Relaxed point defects in Ag2In2Te3Se (C2)

Each is one defect in a periodic cell, named by the atoms that it adds and removes. Nearby atoms may have rearranged, and its site needn't be the most stable one. Unless it was free, the lattice is the bulk crystal's, which may come from another functional.

One interstitial P atom (Ag12In12PSe6Te18, atomic moments summing to 0.6 μB), loosely relaxed in r2SCAN+rVV10:
49
Lattice="-4.1365 9.6181 -5.7069 4.1365 9.6181 5.7069 5.6998 0 -11.3755" pbc="T T T"
Te 2.882 7.863 -12.655
Te 2.944 14.332 -12.711
Ag 0.79 9.588 -12.167
Te 5.514 11.101 -11.286
Te 5.651 17.658 -11.26
Ag 3.688 6.29 -10.483
Ag 3.519 12.846 -10.439
Te 1.454 11.096 -9.95
Se 4.498 2.417 -9.719
In 6.891 3.325 -9.4
In 6.272 9.448 -9.172
In 6.316 15.925 -9.159
Se 4.228 7.946 -8.492
Se 4.27 14.427 -8.487
P 3.624 1.053 -8.156
In 2.202 9.465 -7.793
In 2.224 15.892 -7.763
In 1.863 2.795 -7.684
Te 0.003 7.927 -7.028
Te 7.02 11.061 -7.029
Te 0.083 14.281 -7.013
Ag 4.824 6.263 -6.556
Ag -2.098 9.658 -6.452
Ag 5.06 12.939 -6.477
Te 2.766 4.606 -5.701
Te 3.028 11.152 -5.711
Te 2.822 17.533 -5.581
Ag 0.738 6.315 -4.908
Ag 1.034 12.853 -4.837
Ag 7.524 9.506 -4.677
Te 5.469 7.755 -4.268
Te -1.037 11.073 -4.324
Te 5.662 14.254 -4.127
In 3.426 3.062 -3.469
In 3.399 9.491 -3.49
In 3.497 15.847 -3.449
Se 1.35 7.972 -2.935
Se 1.385 1.566 -2.789
Se 1.384 14.441 -2.767
In -0.637 3.078 -2.059
In -0.658 9.43 -2.091
In -0.614 15.983 -2.051
Te 3.736 11.027 -1.199
Ag 2.298 6.596 -0.956
Ag 1.758 12.906 -0.688
Te 0.213 4.966 -0.142
Ag 4.885 9.605 0.898
Te 2.769 7.897 1.451
Te 2.744 14.301 1.46

One interstitial O atom (Ag12In12OSe6Te18, charge -2), loosely relaxed in r2SCAN+rVV10:
49
Lattice="-4.1365 9.6181 -5.7069 4.1365 9.6181 5.7069 5.6998 0 -11.3755" pbc="T T T"
Te 2.821 7.995 -12.866
Ag 0.717 9.659 -12.098
O 5.654 1.612 -11.36
Te 5.683 5.036 -11.37
Te 5.662 11.107 -11.372
Te 5.656 17.411 -11.363
Ag 3.626 12.93 -10.723
Ag 3.499 6.543 -10.614
Te 1.565 11.187 -9.962
In 6.137 2.813 -9.668
In 6.22 9.449 -9.2
In 6.389 15.776 -9.228
Se 4.236 14.381 -8.583
Se 4.183 7.944 -8.481
Se 4.147 1.585 -8.391
In 2.232 15.936 -7.94
In 2.177 3.132 -7.789
In 2.139 9.458 -7.828
Te 6.911 4.562 -7.306
Te 6.798 11.193 -7.154
Te 0.056 14.388 -7.108
Te -0.147 8.051 -7.029
Ag 4.77 12.929 -6.466
Ag 5.045 6.408 -6.442
Ag -2.334 9.818 -6.339
Te 2.833 4.858 -5.673
Te 2.814 11.127 -5.682
Te 2.825 17.512 -5.679
Ag 7.948 9.851 -5.005
Ag 0.619 6.407 -4.922
Ag 0.86 12.94 -4.892
Te 5.795 8.062 -4.335
Te 5.598 14.382 -4.258
Te -1.158 11.186 -4.225
Te -1.253 4.562 -4.061
In 3.472 3.118 -3.559
In 3.514 9.475 -3.534
In 3.42 15.926 -3.426
Se 1.498 1.575 -2.952
Se 1.474 7.955 -2.884
Se 1.411 14.379 -2.774
In -0.575 9.449 -2.173
In -0.736 15.785 -2.141
In -0.491 2.814 -1.689
Te 4.079 11.199 -1.393
Ag 2.16 6.555 -0.754
Ag 2 12.923 -0.629
Ag 4.942 9.669 0.731
Te 2.836 8.006 1.499

One interstitial O atom (Ag12In12OSe6Te18), loosely relaxed in r2SCAN+rVV10:
49
Lattice="-4.1365 9.6181 -5.7069 4.1365 9.6181 5.7069 5.6998 0 -11.3755" pbc="T T T"
Te 2.955 7.872 -12.8
Ag 0.864 9.512 -12.101
Te 5.645 11.149 -11.408
Te 5.563 4.664 -11.343
Ag 3.624 12.887 -10.578
Ag 3.616 6.546 -10.477
Te 1.54 11.146 -9.999
In 6.329 9.442 -9.301
In 6.347 3.016 -9.201
In 6.307 15.85 -9.22
Se 4.406 1.417 -8.47
Se 4.277 8.035 -8.467
Se 4.248 14.392 -8.503
In 2.382 2.974 -7.931
In 2.23 9.549 -7.823
In 2.179 15.882 -7.836
Te 6.887 4.728 -7.054
Te 0.078 7.912 -7.086
Te 7.137 10.964 -7.121
Ag 5.036 12.651 -6.687
Ag -2.066 9.59 -6.539
Ag 4.772 6.418 -6.43
Te 2.759 4.672 -5.712
Te 2.889 11.205 -5.666
Te 2.795 17.609 -5.711
Ag 0.796 12.874 -4.902
Ag 0.758 6.422 -4.849
Ag 7.807 9.579 -4.809
Te 5.965 14.102 -4.505
Te -1.302 11.128 -4.367
Te 5.654 7.92 -4.291
O 4.129 14.275 -3.889
In 3.466 3.054 -3.542
In 3.486 9.501 -3.508
In 3.143 16.026 -3.457
Se 1.437 1.528 -2.869
Se 1.443 7.983 -2.84
Se 1.197 14.427 -2.801
In -0.612 3.022 -2.21
In -0.615 9.483 -2.219
In -0.804 15.93 -2.158
Te 4.169 11.256 -1.455
Te 4.113 4.72 -1.39
Ag 1.92 6.337 -0.803
Ag 1.973 12.861 -0.836
Te 0.005 17.53 -0.007
Ag 4.848 9.716 0.729
Te 2.805 7.9 1.307
Te 2.796 14.307 1.375

One interstitial O atom (Ag12In12OSe6Te18, charge -1, atomic moments summing to 0.8 μB), loosely relaxed in r2SCAN+rVV10:
49
Lattice="-4.1365 9.6181 -5.7069 4.1365 9.6181 5.7069 5.6998 0 -11.3755" pbc="T T T"
Te 3.118 14.49 -12.937
Te 2.941 7.909 -12.745
Ag 0.931 9.765 -12.286
Te 5.591 4.765 -11.394
Te 5.608 11.21 -11.45
Te 5.484 17.566 -11.214
Ag 3.556 12.972 -10.696
Ag 3.501 6.38 -10.47
Te 1.552 11.173 -9.967
In 6.257 9.555 -9.27
In 6.381 3.152 -9.226
In 6.303 15.872 -9.167
Se 4.276 1.712 -8.533
Se 4.275 8.018 -8.533
Se 4.275 14.328 -8.533
In 2.248 15.872 -7.899
In 2.171 3.152 -7.837
In 2.292 9.554 -7.793
Te 6.997 11.175 -7.097
Te 0.064 14.337 -7.045
Te 0.249 7.914 -6.922
Ag -2.184 9.239 -6.71
Ag 5.05 6.381 -6.596
Ag 4.993 12.973 -6.369
Te 3.07 17.566 -5.852
Te 2.962 4.765 -5.671
Te 2.942 11.21 -5.614
Ag 0.702 12.686 -4.877
Ag 7.622 9.764 -4.78
Ag 0.873 6.317 -4.743
Te -1.477 11.005 -4.521
Te 5.611 7.909 -4.321
Te 5.434 14.49 -4.127
In 3.474 3.083 -3.497
In 3.516 9.531 -3.427
In 3.096 16.191 -3.356
Se 1.426 1.605 -2.846
Se 1.425 8.057 -2.845
Se 1.426 14.207 -2.844
O 1.425 17.522 -2.849
In -0.664 9.533 -2.263
In -0.244 16.192 -2.334
In -0.621 3.083 -2.192
Te 4.328 11.004 -1.168
Ag 1.978 6.318 -0.947
Ag 2.149 12.685 -0.811
Ag 5.035 9.236 1.016
Te 2.599 7.914 1.233
Te 2.787 14.337 1.355
